Relaxed point defects in GaSb (P63mc)

Each is one defect in a periodic cell, named by the atoms that it adds and removes. Nearby atoms may have rearranged, and its site needn't be the most stable one. Unless it was free, the lattice is the bulk crystal's, which may come from another functional.

One interstitial H atom (Ga12HSb12), relaxed in r2SCAN with the lattice free:
25
Lattice="-6.5532 -3.8203 0.0194 6.5532 -3.8203 0.0194 0 -0.0738 14.1773" pbc="T T T"
Ga -2.174 -3.844 0.026
Ga -0.034 -0.023 0.006
Sb 2.173 -3.854 2.637
Sb -2.181 -3.843 2.671
Sb 6.526 -3.843 2.671
Ga 2.173 -1.3 3.446
Ga -0.002 -5.126 3.528
Ga -2.206 -1.305 3.509
Sb -4.381 -5.108 6.142
Sb -0.01 -5.129 6.218
Sb 4.356 -5.129 6.218
Ga -2.207 -3.856 7.036
Ga 6.552 -3.856 7.036
Ga 2.173 -3.804 6.978
Sb 2.173 -3.431 9.613
Sb -2.162 -3.942 9.706
Sb -0.046 -0.122 9.687
H 2.173 -5.219 10.111
Ga -2.107 -6.392 10.677
Ga -4.381 -2.997 10.745
Ga -0.101 -2.572 10.658
Sb -0.012 -2.626 13.314
Sb 4.357 -2.626 13.314
Sb -4.381 -2.68 13.366
Ga 2.173 -3.924 14.146
